Relaxed surfaces of SrIrO3 (Pnma)

Miller indices refer to the conventional cell with roughly a = 5.7 Å, b = 7.9 Å, c = 5.6 Å. A slab's termination, or an adsorbate's site, needn't be the most stable one. Unless it was free, the lattice is the bulk crystal's, which may come from another functional.

A (100) slab with CO added as an adsorbate (1 C, 16 Ir, 49 O and 16 Sr atoms, net moment 4.6 μB), relaxed in RPBE with the first 40 atoms held:
82
Lattice="5.6473 8.0013 0 -5.6473 8.0013 0 0 0 26.3659" pbc="T T F"
O 1.218 4.148 6.366
O -4.429 7.854 6.366
O 1.218 7.854 6.366
O 1.218 12.149 6.366
Sr -3.166 10.002 7.143
Sr 2.481 10.002 7.143
Ir -0.336 4.024 7.343
O -0.699 6.001 7.317
Ir -0.336 7.978 7.343
Ir 5.311 7.978 7.343
Ir -0.336 12.025 7.343
O -0.699 14.002 7.317
O 0.019 2 7.462
O 0.019 10.002 7.462
Sr -3.213 6.001 7.765
Sr 2.434 6.001 7.765
O -1.639 3.72 8.753
O -1.639 8.282 8.753
O 4.008 8.282 8.753
O -1.639 11.721 8.753
O 1.47 4.226 9.446
O -4.178 7.775 9.446
O 1.47 7.775 9.446
O 1.47 12.228 9.446
Sr 0.178 2 10.095
Sr 0.178 10.002 10.095
O -2.152 6.001 10.236
O 3.495 6.001 10.236
Ir -2.584 4.011 10.523
Ir -2.584 7.991 10.523
Ir 3.063 7.991 10.523
Ir -2.584 12.012 10.523
Sr 0.258 6.001 10.714
O -3.042 10.002 10.705
O 2.605 10.002 10.705
Sr 0.258 14.002 10.714
O -0.81 3.695 11.654
O -0.81 8.307 11.654
O 4.837 8.307 11.654
O -0.81 11.696 11.654
O 2.038 4.337 12.209
O -3.642 7.69 12.176
O 2.046 7.659 12.229
O 2.028 12.31 12.211
O -0.189 14.008 13.139
Sr -2.545 9.937 13.165
Sr 3.127 10.017 13.154
Ir 0.278 3.976 13.322
O -0.209 5.998 13.263
Ir -5.399 8.028 13.31
Ir 0.28 8.02 13.343
Ir 0.242 11.972 13.341
O 0.683 2.005 13.57
O 0.704 9.989 13.598
Sr -2.676 6.014 13.7
Sr 3.104 5.978 13.907
O -1.37 11.725 14.425
O -1.286 3.797 14.504
O 4.374 8.251 14.483
O -1.273 8.193 14.564
O -4.147 7.788 14.835
O 1.196 12.2 15.029
O 1.278 4.285 15.064
O 1.28 7.684 15.051
Sr -0.326 5.902 16.119
Sr -0.577 10.088 16.143
Sr -0.472 1.954 16.165
O -2.793 6.008 16.328
Ir 2.325 12.031 16.5
Ir 2.406 3.946 16.63
O 2.714 5.961 16.63
Ir -3.416 7.937 16.589
Ir 2.33 8.089 16.598
O -3.611 10.016 16.644
O 1.804 9.999 16.703
O -1.867 3.773 17.516
O 3.766 8.251 17.738
O -1.786 11.789 17.792
Sr -0.806 14.04 17.913
C -3.69 7.581 18.513
O -2.472 7.957 18.565
O -4.539 7.13 19.287

A (100) slab with CO added as an adsorbate (1 C, 16 Ir, 49 O and 16 Sr atoms, net moment 4.8 μB), relaxed in RPBE with the first 40 atoms held:
82
Lattice="5.6473 8.0013 0 -5.6473 8.0013 0 0 0 26.3659" pbc="T T F"
O 1.218 4.148 6.366
O -4.429 7.854 6.366
O 1.218 7.854 6.366
O 1.218 12.149 6.366
Sr -3.166 10.002 7.143
Sr 2.481 10.002 7.143
Ir -0.336 4.024 7.343
O -0.699 6.001 7.317
Ir -0.336 7.978 7.343
Ir 5.311 7.978 7.343
Ir -0.336 12.025 7.343
O -0.699 14.002 7.317
O 0.019 2 7.462
O 0.019 10.002 7.462
Sr -3.213 6.001 7.765
Sr 2.434 6.001 7.765
O -1.639 3.72 8.753
O -1.639 8.282 8.753
O 4.008 8.282 8.753
O -1.639 11.721 8.753
O 1.47 4.226 9.446
O -4.178 7.775 9.446
O 1.47 7.775 9.446
O 1.47 12.228 9.446
Sr 0.178 2 10.095
Sr 0.178 10.002 10.095
O -2.152 6.001 10.236
O 3.495 6.001 10.236
Ir -2.584 4.011 10.523
Ir -2.584 7.991 10.523
Ir 3.063 7.991 10.523
Ir -2.584 12.012 10.523
Sr 0.258 6.001 10.714
O -3.042 10.002 10.705
O 2.605 10.002 10.705
Sr 0.258 14.002 10.714
O -0.81 3.695 11.654
O -0.81 8.307 11.654
O 4.837 8.307 11.654
O -0.81 11.696 11.654
O 2.014 4.304 12.204
O -3.62 7.701 12.19
O 1.967 7.672 12.25
O 2.026 12.265 12.201
O -0.176 14.008 13.145
O -0.203 5.98 13.162
Sr 3.038 9.925 13.17
Sr -2.483 10.066 13.208
Ir 0.262 3.98 13.327
Ir -5.334 7.997 13.306
Ir 0.287 12.003 13.335
Ir 0.182 8.006 13.402
O 0.754 1.979 13.56
Sr -2.6 5.961 13.72
Sr 2.989 6.023 13.724
O 0.608 10.008 13.676
O -1.287 3.61 14.37
O 4.394 8.202 14.401
O -1.283 11.93 14.442
O -1.553 8.214 14.528
O 1.251 4.282 15.071
O -4.415 7.571 15.086
O 1.174 7.792 15.14
O 1.339 12.273 15.077
Sr -0.089 1.933 16.013
O -3.047 10.052 16.077
O -2.362 5.91 16.184
Sr -0.307 10.072 16.185
Ir -2.768 7.954 16.382
Sr -0.31 14.03 16.37
Ir 2.605 4.016 16.457
O 2.748 6.069 16.462
Ir 2.545 8.091 16.474
Ir 2.693 11.979 16.462
O 2.217 10.023 16.556
Sr -0.038 5.963 16.962
O -1.052 8.093 17.358
O 4.15 8.178 17.355
O -1.454 3.755 17.477
O -1.524 11.962 17.476
C -3.661 7.819 17.951
O -4.138 7.698 19.013

A (100) slab with CO added as an adsorbate (1 C, 16 Ir, 49 O and 16 Sr atoms, net moment 4.3 μB), relaxed in RPBE with the first 40 atoms held:
82
Lattice="5.6473 8.0013 0 -5.6473 8.0013 0 0 0 26.3659" pbc="T T F"
O 1.218 4.148 6.366
O -4.429 7.854 6.366
O 1.218 7.854 6.366
O 1.218 12.149 6.366
Sr -3.166 10.002 7.143
Sr 2.481 10.002 7.143
Ir -0.336 4.024 7.343
O -0.699 6.001 7.317
Ir -0.336 7.978 7.343
Ir 5.311 7.978 7.343
Ir -0.336 12.025 7.343
O -0.699 14.002 7.317
O 0.019 2 7.462
O 0.019 10.002 7.462
Sr -3.213 6.001 7.765
Sr 2.434 6.001 7.765
O -1.639 3.72 8.753
O -1.639 8.282 8.753
O 4.008 8.282 8.753
O -1.639 11.721 8.753
O 1.47 4.226 9.446
O -4.178 7.775 9.446
O 1.47 7.775 9.446
O 1.47 12.228 9.446
Sr 0.178 2 10.095
Sr 0.178 10.002 10.095
O -2.152 6.001 10.236
O 3.495 6.001 10.236
Ir -2.584 4.011 10.523
Ir -2.584 7.991 10.523
Ir 3.063 7.991 10.523
Ir -2.584 12.012 10.523
Sr 0.258 6.001 10.714
O -3.042 10.002 10.705
O 2.605 10.002 10.705
Sr 0.258 14.002 10.714
O -0.81 3.695 11.654
O -0.81 8.307 11.654
O 4.837 8.307 11.654
O -0.81 11.696 11.654
O 2.031 4.308 12.214
O 2.04 7.627 12.204
O -3.629 7.687 12.214
O 2.025 12.383 12.199
O -0.177 6.015 13.144
Sr -2.604 9.986 13.098
Sr 3.125 9.976 13.07
O 0.711 10.009 13.178
O -0.225 13.984 13.154
Ir 0.252 4.013 13.341
Ir 0.237 8.064 13.332
Ir 0.206 11.945 13.329
Ir -5.399 7.972 13.378
O 0.648 1.99 13.679
Sr -2.53 6.016 13.791
Sr 3.084 6.001 13.853
O -1.383 3.778 14.362
O -1.425 11.687 14.436
O 4.301 8.233 14.492
O -1.359 8.331 14.464
O 1.22 8 14.962
O 1.111 12.013 14.985
O 1.175 4.308 15.054
O -4.41 7.609 15.052
Sr -0.701 2.115 15.95
O -2.736 5.567 16.207
O 2.711 6.263 16.346
Sr -1.129 10.058 16.263
Ir 2.083 11.74 16.509
Ir 2.101 4.399 16.7
Ir 1.872 8.128 16.683
Ir -3.648 7.384 16.777
O -3.683 10.221 16.843
O 1.189 9.978 16.946
C -4.29 9.197 17.461
O -2.231 3.47 17.733
Sr -0.98 5.583 17.751
Sr 4.513 6.507 17.921
O -2.317 12.32 18.06
O 0.386 1.364 18.241
O -2.684 7.225 18.329
O 2.649 8.054 18.307

A (100) slab with H added as an adsorbate (1 H, 16 Ir, 48 O and 16 Sr atoms, net moment 3 μB), relaxed in r2SCAN with the first 40 atoms held:
81
Lattice="5.5806 7.8826 0 -5.5806 7.8826 0 0 0 26.1185" pbc="T T F"
O 1.29 4.103 6.4
O -4.29 7.721 6.4
O 1.29 7.721 6.4
O 1.29 11.985 6.4
Sr -3.062 9.853 7.233
Sr 2.519 9.853 7.233
Ir -0.267 3.961 7.331
Ir -0.267 7.863 7.331
Ir 5.314 7.863 7.331
Ir -0.267 11.844 7.331
O 0.017 1.971 7.386
O 0.017 9.853 7.386
O -0.563 5.912 7.456
O -0.563 13.795 7.456
Sr -3.087 5.912 7.72
Sr 2.493 5.912 7.72
O -1.628 3.626 8.693
O -1.628 8.198 8.693
O 3.952 8.198 8.693
O -1.628 11.508 8.693
O 1.443 4.13 9.378
O -4.138 7.694 9.378
O 1.443 7.694 9.378
O 1.443 12.013 9.378
Sr 0.125 1.971 10.007
Sr 0.125 9.853 10.007
O -2.192 5.912 10.139
O 3.389 5.912 10.139
Ir -2.584 3.941 10.445
Ir -2.584 7.883 10.445
Ir 2.996 7.883 10.445
Ir -2.584 11.824 10.445
Sr 0.199 5.912 10.534
Sr 0.199 13.795 10.534
O -3.041 9.853 10.651
O 2.54 9.853 10.651
O -0.87 3.657 11.525
O -0.87 8.167 11.525
O 4.71 8.167 11.525
O -0.87 11.54 11.525
O 1.929 4.219 12.092
O -3.661 7.602 12.113
O 1.922 7.586 12.084
O 1.919 12.118 12.093
O -0.251 5.903 12.995
O -0.254 13.796 12.96
Sr -2.567 9.836 13.081
Sr 2.974 9.877 13.091
Ir 0.22 3.924 13.167
Ir -5.393 7.88 13.186
Ir 0.214 7.877 13.17
Ir 0.202 11.826 13.174
O 0.613 1.954 13.49
O 0.587 9.853 13.472
Sr -2.684 5.915 13.605
Sr 2.922 5.906 13.62
O 4.193 8.089 14.202
O -1.351 11.633 14.243
O -1.327 3.76 14.257
O -1.327 8.053 14.285
O 1.203 4.203 14.907
O 1.192 7.56 14.909
O 1.164 12.139 14.927
O -4.627 7.551 15.059
Sr -0.292 1.925 15.902
Sr -0.265 9.856 15.881
O 2.292 9.847 16.091
Sr -0.242 5.871 16.216
Ir -3.082 7.876 16.239
O -3.224 9.782 16.156
Ir 2.537 3.879 16.288
O 2.751 5.891 16.287
O -2.837 5.96 16.304
Ir 2.535 7.887 16.294
Ir 2.534 11.818 16.283
Sr -0.278 13.784 16.464
O -1.489 3.795 17.206
O -1.499 11.65 17.248
O -1.343 7.999 17.325
O 4.067 8.028 17.265
H -1.538 8.088 18.263

A (100) slab with CO added as an adsorbate (1 C, 16 Ir, 49 O and 16 Sr atoms, net moment 5.5 μB), relaxed in r2SCAN with the first 40 atoms held:
82
Lattice="5.5806 7.8826 0 -5.5806 7.8826 0 0 0 26.1185" pbc="T T F"
O 1.29 4.103 6.4
O -4.29 7.721 6.4
O 1.29 7.721 6.4
O 1.29 11.985 6.4
Sr -3.062 9.853 7.233
Sr 2.519 9.853 7.233
Ir -0.267 3.961 7.331
Ir -0.267 7.863 7.331
Ir 5.314 7.863 7.331
Ir -0.267 11.844 7.331
O 0.017 1.971 7.386
O 0.017 9.853 7.386
O -0.563 5.912 7.456
O -0.563 13.795 7.456
Sr -3.087 5.912 7.72
Sr 2.493 5.912 7.72
O -1.628 3.626 8.693
O -1.628 8.198 8.693
O 3.952 8.198 8.693
O -1.628 11.508 8.693
O 1.443 4.13 9.378
O -4.138 7.694 9.378
O 1.443 7.694 9.378
O 1.443 12.013 9.378
Sr 0.125 1.971 10.007
Sr 0.125 9.853 10.007
O -2.192 5.912 10.139
O 3.389 5.912 10.139
Ir -2.584 3.941 10.445
Ir -2.584 7.883 10.445
Ir 2.996 7.883 10.445
Ir -2.584 11.824 10.445
Sr 0.199 5.912 10.534
Sr 0.199 13.795 10.534
O -3.041 9.853 10.651
O 2.54 9.853 10.651
O -0.87 3.657 11.525
O -0.87 8.167 11.525
O 4.71 8.167 11.525
O -0.87 11.54 11.525
O 1.926 4.229 12.092
O -3.653 7.596 12.097
O 1.916 7.59 12.103
O 1.919 12.094 12.093
O -0.245 13.799 12.945
O -0.25 5.905 12.97
Sr 2.969 9.84 13.093
Sr -2.554 9.855 13.076
Ir 0.223 3.939 13.167
Ir -5.355 7.883 13.167
Ir 0.189 7.876 13.19
Ir 0.21 11.832 13.175
O 0.643 1.964 13.469
O 0.575 9.853 13.49
Sr -2.654 5.881 13.61
Sr 2.933 5.93 13.623
O -1.313 3.702 14.23
O 4.27 8.096 14.236
O -1.344 11.65 14.227
O -1.379 8.065 14.301
O 1.19 4.303 14.906
O -4.419 7.403 14.896
O 1.151 7.574 14.946
O 1.174 12.132 14.939
Sr -0.207 1.936 15.9
Sr -0.292 9.877 15.889
O -3.229 9.906 16.012
O -2.623 5.882 16.212
Ir -3.021 7.891 16.205
O 2.221 9.865 16.157
Ir 2.576 3.93 16.256
O 2.812 5.916 16.272
Ir 2.53 7.916 16.29
Ir 2.574 11.805 16.272
Sr -0.171 5.842 16.394
Sr -0.21 13.831 16.479
O -1.436 3.73 17.179
O 4.091 8.067 17.207
O -1.444 11.686 17.2
O -1.456 8.076 17.62
C -2.67 7.983 18.122
O -3.162 7.948 19.201

A (100) slab with CO added as an adsorbate (1 C, 16 Ir, 49 O and 16 Sr atoms, net moment 5.8 μB), relaxed in r2SCAN with the first 40 atoms held:
82
Lattice="5.5806 7.8826 0 -5.5806 7.8826 0 0 0 26.1185" pbc="T T F"
O 1.29 4.103 6.4
O -4.29 7.721 6.4
O 1.29 7.721 6.4
O 1.29 11.985 6.4
Sr -3.062 9.853 7.233
Sr 2.519 9.853 7.233
Ir -0.267 3.961 7.331
Ir -0.267 7.863 7.331
Ir 5.314 7.863 7.331
Ir -0.267 11.844 7.331
O 0.017 1.971 7.386
O 0.017 9.853 7.386
O -0.563 5.912 7.456
O -0.563 13.795 7.456
Sr -3.087 5.912 7.72
Sr 2.493 5.912 7.72
O -1.628 3.626 8.693
O -1.628 8.198 8.693
O 3.952 8.198 8.693
O -1.628 11.508 8.693
O 1.443 4.13 9.378
O -4.138 7.694 9.378
O 1.443 7.694 9.378
O 1.443 12.013 9.378
Sr 0.125 1.971 10.007
Sr 0.125 9.853 10.007
O -2.192 5.912 10.139
O 3.389 5.912 10.139
Ir -2.584 3.941 10.445
Ir -2.584 7.883 10.445
Ir 2.996 7.883 10.445
Ir -2.584 11.824 10.445
Sr 0.199 5.912 10.534
Sr 0.199 13.795 10.534
O -3.041 9.853 10.651
O 2.54 9.853 10.651
O -0.87 3.657 11.525
O -0.87 8.167 11.525
O 4.71 8.167 11.525
O -0.87 11.54 11.525
O 1.922 4.231 12.089
O 1.874 7.547 12.108
O -3.646 7.604 12.071
O 1.92 12.069 12.077
O -0.235 5.887 12.981
O -0.215 13.808 12.954
Ir -5.309 7.88 13.144
Sr 2.91 9.778 13.107
Sr -2.499 9.919 13.111
Ir 0.223 3.926 13.163
Ir 0.143 7.879 13.222
Ir 0.233 11.841 13.169
O 0.688 1.959 13.408
Sr -2.616 5.868 13.544
O 0.509 9.867 13.501
Sr 2.895 5.94 13.585
O -1.308 3.591 14.18
O 4.317 8.076 14.215
O -1.299 11.783 14.27
O -1.553 8.061 14.357
O 1.205 4.243 14.89
O -4.367 7.482 14.887
O 1.153 7.631 14.931
O 1.278 12.148 14.884
Sr -0.093 1.924 15.828
O -3.006 9.885 15.789
Sr -0.216 9.933 15.938
O -2.379 5.857 15.988
Ir -2.732 7.873 16.139
O 2.299 9.869 16.114
Ir 2.592 3.933 16.248
Ir 2.566 7.939 16.245
Ir 2.69 11.814 16.222
Sr -0.283 13.794 16.156
O 2.735 5.951 16.268
Sr -0.015 5.878 16.59
O -1.065 8.001 17.094
O 4.158 8.056 17.113
O -1.365 3.708 17.177
O -1.47 11.727 17.234
C -3.64 7.731 17.693
O -4.145 7.577 18.718

A (100) slab (16 Ir, 48 O and 16 Sr atoms, net moment 7.5 μB), relaxed in r2SCAN with the first 40 atoms held:
80
Lattice="5.5806 7.8826 0 -5.5806 7.8826 0 0 0 26.1185" pbc="T T F"
O 1.29 4.103 6.4
O -4.29 7.721 6.4
O 1.29 7.721 6.4
O 1.29 11.985 6.4
Sr -3.062 9.853 7.233
Sr 2.519 9.853 7.233
Ir -0.267 3.961 7.331
Ir -0.267 7.863 7.331
Ir 5.314 7.863 7.331
Ir -0.267 11.844 7.331
O 0.017 1.971 7.386
O 0.017 9.853 7.386
O -0.563 5.912 7.456
O -0.563 13.795 7.456
Sr -3.087 5.912 7.72
Sr 2.493 5.912 7.72
O -1.628 3.626 8.693
O -1.628 8.198 8.693
O 3.952 8.198 8.693
O -1.628 11.508 8.693
O 1.443 4.13 9.378
O -4.138 7.694 9.378
O 1.443 7.694 9.378
O 1.443 12.013 9.378
Sr 0.125 1.971 10.007
Sr 0.125 9.853 10.007
O -2.192 5.912 10.139
O 3.389 5.912 10.139
Ir -2.584 3.941 10.445
Ir -2.584 7.883 10.445
Ir 2.996 7.883 10.445
Ir -2.584 11.824 10.445
Sr 0.199 5.912 10.534
Sr 0.199 13.795 10.534
O -3.041 9.853 10.651
O 2.54 9.853 10.651
O -0.87 3.657 11.525
O -0.87 8.167 11.525
O 4.71 8.167 11.525
O -0.87 11.54 11.525
O 1.917 4.222 12.094
O -3.663 7.601 12.094
O 1.92 7.597 12.094
O 1.919 12.108 12.094
O -0.252 5.912 12.963
O -0.252 13.794 12.964
Sr -2.593 9.853 13.085
Sr 2.988 9.851 13.083
Ir 0.205 3.942 13.174
Ir -5.375 7.881 13.174
Ir 0.206 7.882 13.173
Ir 0.206 11.824 13.174
O 0.599 1.97 13.482
O 0.6 9.853 13.479
Sr -2.664 5.913 13.615
Sr 2.916 5.911 13.615
O -1.347 3.747 14.235
O -1.347 8.075 14.237
O 4.234 8.075 14.237
O -1.346 11.63 14.237
O 1.159 4.262 14.925
O -4.42 7.562 14.925
O 1.162 7.566 14.923
O 1.161 12.142 14.925
Sr -0.301 1.97 15.901
Sr -0.298 9.853 15.899
O -2.763 5.911 16.222
O 2.818 5.912 16.222
O -3.359 9.853 16.153
O 2.226 9.854 16.156
Ir 2.521 3.921 16.285
Ir -3.06 7.903 16.284
Ir 2.523 7.902 16.285
Ir 2.523 11.805 16.286
Sr -0.269 5.914 16.407
Sr -0.27 13.793 16.404
O -1.502 3.781 17.221
O -1.506 8.047 17.219
O 4.077 8.043 17.22
O -1.506 11.659 17.22
